Relaxed crystal structures

Ba3SbBr3 (Pm-3m), relaxed in r2SCAN+rVV10:
{"group": "Pm-3m", "cell": {"a": 6.741}, "sites": [["Ba", "3c", 0, 0.5, 0.5], ["Sb", "1b", 0.5, 0.5, 0.5], ["Br", "3d", 0.5, 0, 0]]}

Mg3SbBr3 (Pm-3m), relaxed in r2SCAN+rVV10:
{"group": "Pm-3m", "cell": {"a": 5.648}, "sites": [["Mg", "3c", 0, 0.5, 0.5], ["Sb", "1b", 0.5, 0.5, 0.5], ["Br", "3d", 0.5, 0, 0]]}

Zn5Sb2Br4 (P31m), relaxed in r2SCAN+rVV10:
{"group": "P31m", "cell": {"a": 7.408, "c": 7.03}, "sites": [["Zn", "2b", "1/3", "2/3", 0], ["Zn", "3c", 0.3435, 0, 0.4623], ["Sb", "2b", "1/3", "2/3", 0.3594], ["Br", "1a", 0, 0, 0.4546], ["Br", "3c", 0.3849, 0, 0.8426]]}

Zn3SbBr3 (Pmm2), relaxed in r2SCAN+rVV10:
{"group": "Pmm2", "cell": {"a": 8.341, "b": 4.276, "c": 5.656}, "sites": [["Zn", "1c", 0.5, 0, 0], ["Zn", "2f", 0.2531, 0.5, 0.4916], ["Sb", "1d", 0.5, 0.5, 0.2338], ["Br", "1b", 0, 0.5, 0.2792], ["Br", "2e", 0.2367, 0, 0.7521]]}

Be5Sb2Br4 (P31m), relaxed in r2SCAN+rVV10:
{"group": "P31m", "cell": {"a": 6.725, "c": 6.459}, "sites": [["Be", "2b", "1/3", "2/3", 0], ["Be", "3c", 0.3368, 0, 0.4855], ["Sb", "2b", "1/3", "2/3", 0.3653], ["Br", "1a", 0, 0, 0.4398], ["Br", "3c", 0.3724, 0, 0.8595]]}

Zn5Sb2Br4 (P321), relaxed in r2SCAN+rVV10:
{"group": "P321", "cell": {"a": 7.001, "c": 9.047}, "sites": [["Zn", "3e", 0.3638, 0, 0], ["Zn", "2d", "1/3", "2/3", 0.4137], ["Sb", "2d", "1/3", "2/3", 0.1289], ["Br", "1a", 0, 0, 0], ["Br", "3f", 0.6678, 0, 0.5]]}

Zn5Sb2Br4 (C2), relaxed in r2SCAN+rVV10:
{"group": "C2", "cell": {"a": 13.548, "b": 5.977, "c": 8.384, "beta": 113.55}, "sites": [["Zn", "4c", 0.8275, 0.5, 0.1809], ["Zn", "4c", 0.1604, 0.4991, 0.3427], ["Zn", "2b", 0, 0.9986, 0.5], ["Sb", "4c", 0.8294, 0.7661, 0.4155], ["Br", "4c", -0.0131, 0.2551, 0.2308], ["Br", "4c", 0.1667, 0.7331, 0.0694]]}

Mg5Sb2Br4 (C2), relaxed in r2SCAN+rVV10:
{"group": "C2", "cell": {"a": 14.251, "b": 6.238, "c": 8.711, "beta": 114.17}, "sites": [["Mg", "4c", 0.8241, 0.4836, 0.1698], ["Mg", "4c", 0.1577, 0.5, 0.3361], ["Mg", "2b", 0, 0.0002, 0.5], ["Sb", "4c", 0.8275, 0.7598, 0.4064], ["Br", "4c", 0.9858, 0.2503, 0.2299], ["Br", "4c", 0.1617, 0.7276, 0.0664]]}

MgBr2 (I-42d), relaxed in r2SCAN+rVV10:
{"group": "I-42d", "cell": {"a": 5.74, "c": 11.423}, "sites": [["Mg", "4a", 0, 0, 0], ["Br", "8d", 0.2566, 0.25, 0.125]]}

Zn3SbBr3 (R3m), relaxed in r2SCAN+rVV10:
{"group": "R3m", "cell": {"a": 8.367, "c": 9.733}, "sites": [["Zn", "9b", 0.1435, 0.8565, 0], ["Sb", "3a", 0, 0, 0.8531], ["Br", "9b", 0.1556, 0.8444, 0.2577]]}

Zn5Sb2Br4 (I-4), relaxed in r2SCAN+rVV10:
{"group": "I-4", "cell": {"a": 7.449, "c": 11.064}, "sites": [["Sb", "2a", 0, 0, 0], ["Sb", "2c", 0, 0.5, 0.25], ["Zn", "2b", 0, 0, 0.5], ["Zn", "8g", 0.1422, 0.2451, 0.1287], ["Br", "8g", 0.4863, 0.2417, 0.1281]]}

Cd5Sb2Br4 (I-4), relaxed in r2SCAN+rVV10:
{"group": "I-4", "cell": {"a": 7.83, "c": 11.585}, "sites": [["Sb", "2a", 0, 0, 0], ["Sb", "2c", 0, 0.5, 0.25], ["Cd", "2b", 0, 0, 0.5], ["Cd", "8g", 0.1536, 0.2333, 0.1388], ["Br", "8g", 0.5149, 0.2374, 0.1362]]}

Zn5Sb2Br4 (C2), relaxed in r2SCAN+rVV10:
{"group": "C2", "cell": {"a": 12.711, "b": 7.067, "c": 7.768, "beta": 86.61}, "sites": [["Zn", "2a", 0, 0, 0], ["Zn", "4c", 0.8217, 0.5171, 0.0909], ["Zn", "4c", 0.8274, 0.0307, 0.3849], ["Sb", "4c", 0.8194, 0.8767, 0.0921], ["Br", "2a", 0, 0.3642, 0], ["Br", "2b", 0, 0.9417, 0.5], ["Br", "4c", 0.8161, 0.3878, 0.4072]]}
